Relaxed structures from a DFT study of C on N's site next to interstitial H in BN (F-43m)

They can include metastable forms, forms that only their symmetry keeps from distorting, and reference structures, such as a clean host or a free molecule. Many lattices were held, and may come from another functional. Learned potentials proposed many of the starting structures, and made any amorphous part.

A supercell with the defect (108 B, 1 C, 1 H and 107 N atoms), relaxed in r2SCAN:
217
Lattice="0 10.8294 0 -10.8294 0 0 0 0 10.8294" pbc="T T T"
B -7.223 0 0
B -3.612 0.003 0.002
B -5.415 1.806 0
B -1.814 1.818 0.003
B -7.217 3.612 0
B -3.613 3.612 0
B 0 3.613 0.001
B -9.022 5.414 0
B -5.414 5.414 -0.001
B -1.807 5.413 0
B -10.828 7.212 0.001
B -9.019 9.003 0.022
B -5.417 9.025 -0.001
B -1.817 9.021 0.004
B -0.006 0.089 0.075
N -9.918 0.931 0.93
N -6.317 0.904 0.903
N -2.711 0.906 0.905
N -8.119 2.712 0.904
N -4.513 2.709 0.903
N -0.904 2.714 0.907
N -9.927 4.513 0.903
N -6.316 4.513 0.903
N -2.709 4.513 0.903
N -8.121 6.315 0.904
N -4.512 6.317 0.902
N -0.905 6.314 0.903
N -9.931 8.107 0.917
N -6.315 8.121 0.903
N -2.708 8.122 0.903
N -8.111 9.924 0.917
N -4.512 9.928 0.902
N -0.915 9.94 0.928
B -9.015 -0.001 1.813
B -5.415 0.001 1.805
B -1.816 0.005 1.818
B -7.217 1.806 1.806
B -3.613 1.808 1.806
B 0.001 1.823 1.822
B -9.022 3.613 1.806
B -5.415 3.611 1.805
B -1.807 3.613 1.807
B -7.219 5.415 1.805
B -3.61 5.415 1.805
B 0 5.414 1.806
B -9.026 7.214 1.81
B -5.415 7.22 1.804
B -1.804 7.218 1.806
B -10.828 9.023 1.812
B -7.215 9.026 1.808
B -3.612 9.026 1.806
N -8.118 0.905 2.712
N -4.513 0.904 2.708
N -0.904 0.908 2.713
N -9.926 2.716 2.715
N -6.316 2.709 2.708
N -2.709 2.709 2.709
N -8.121 4.513 2.708
N -4.512 4.513 2.707
N -0.904 4.513 2.709
N -9.927 6.313 2.711
N -6.316 6.317 2.707
N -2.708 6.317 2.707
N -8.121 8.12 2.709
N -4.512 8.122 2.707
N -0.905 8.122 2.71
N -9.926 9.928 2.71
N -6.313 9.927 2.711
N -2.713 9.929 2.713
B -7.216 0.001 3.611
B -3.613 0.001 3.612
B 0 0.002 3.611
B -9.022 1.807 3.612
B -5.415 1.806 3.61
B -1.807 1.808 3.612
B -7.218 3.611 3.61
B -3.611 3.611 3.61
B 0 3.614 3.613
B -9.024 5.414 3.61
B -5.415 5.415 3.609
B -1.806 5.415 3.609
B -7.219 7.219 3.609
B -3.61 7.22 3.609
B 0 7.218 3.61
B -9.022 9.024 3.61
B -5.414 9.025 3.61
B -1.807 9.024 3.611
N -9.927 0.904 4.512
N -6.316 0.903 4.513
N -2.709 0.904 4.513
N -8.121 2.709 4.512
N -4.512 2.708 4.513
N -0.904 2.709 4.513
N -9.927 4.512 4.512
N -6.316 4.512 4.512
N -2.708 4.512 4.512
N -8.121 6.316 4.511
N -4.512 6.317 4.511
N -0.904 6.316 4.511
N -9.927 8.121 4.511
N -6.316 8.121 4.511
N -2.709 8.121 4.511
N -8.12 9.927 4.512
N -4.513 9.927 4.512
N -0.903 9.927 4.512
B -9.022 0.001 5.413
B -5.414 0 5.415
B -1.807 0.001 5.412
B -7.218 1.806 5.415
B -3.61 1.805 5.415
B 0 1.807 5.413
B -9.024 3.611 5.413
B -5.415 3.61 5.414
B -1.806 3.61 5.414
B -7.218 5.414 5.414
B -3.611 5.414 5.413
B 0 5.412 5.41
B -9.022 7.218 5.411
B -5.415 7.219 5.413
B -1.807 7.217 5.411
B -7.216 9.024 5.412
B -3.613 9.024 5.412
B 0 9.024 5.412
N -8.121 0.904 6.314
N -4.511 0.903 6.318
N -0.904 0.903 6.313
N -9.927 2.712 6.312
N -6.316 2.707 6.317
N -2.708 2.707 6.317
N -8.121 4.512 6.315
N -4.512 4.511 6.316
N -0.904 4.511 6.315
N -9.926 6.309 6.309
N -6.316 6.316 6.315
N -2.709 6.316 6.315
N -8.119 8.12 6.312
N -4.513 8.121 6.315
N -0.904 8.117 6.31
N -9.926 9.927 6.313
N -6.314 9.927 6.314
N -2.712 9.926 6.312
B -3.611 -0.001 7.218
B 0.001 0.003 7.211
B -9.026 1.812 7.212
B -5.415 1.805 7.22
B -1.804 1.806 7.218
B -7.218 3.61 7.219
B -3.61 3.609 7.219
B 0 3.611 7.217
B -9.022 5.412 7.217
B -5.415 5.414 7.218
B -1.807 5.412 7.216
B -7.217 7.219 7.218
B -3.613 7.218 7.217
B 0.001 7.202 7.201
B -9.015 9.025 7.21
B -5.415 9.024 7.218
B -1.813 9.021 7.207
B -7.217 10.828 7.217
N -9.932 0.92 8.104
N -6.316 0.903 8.121
N -2.705 0.901 8.123
N -8.121 2.71 8.12
N -4.511 2.706 8.122
N -0.905 2.711 8.121
N -9.927 4.512 8.12
N -6.316 4.511 8.121
N -2.709 4.511 8.121
N -8.118 6.313 8.119
N -4.513 6.316 8.12
N -0.904 6.311 8.116
N -9.918 8.094 8.093
N -6.317 8.121 8.12
N -2.711 8.119 8.118
N -8.116 9.929 8.11
N -4.512 9.927 8.122
N -0.909 9.916 8.099
B -0.006 8.949 8.936
B -9.033 0.025 8.999
B -5.417 0 9.024
B -1.807 0.001 9.023
B -7.217 1.808 9.025
B -3.611 1.806 9.025
B 0.001 1.814 9.021
B -9.022 3.611 9.023
B -5.414 3.61 9.024
B -1.807 3.612 9.023
B -7.216 5.413 9.023
B -3.613 5.412 9.023
B 0 5.413 9.022
B -9.015 7.212 9.025
B -5.415 7.219 9.023
B -1.816 7.206 9.019
B -7.223 9.025 9.024
B -3.612 9.023 9.022
N -8.116 0.914 9.924
N -4.512 0.902 9.927
N -0.91 0.925 9.938
N -9.926 2.711 9.927
N -6.314 2.71 9.927
N -2.712 2.712 9.928
N -8.12 4.512 9.926
N -4.513 4.512 9.926
N -0.903 4.512 9.926
N -9.926 6.314 9.926
N -6.313 6.313 9.926
N -2.713 6.311 9.925
N -8.111 8.107 9.929
N -4.512 8.122 9.926
N -0.915 8.097 9.913
C -9.883 9.924 9.93
N -6.319 9.927 9.927
N -2.706 9.927 9.927
H -0.115 9.824 10.03
B -9.015 1.814 10.828
B -7.215 7.216 10.827
B -3.612 7.218 10.828
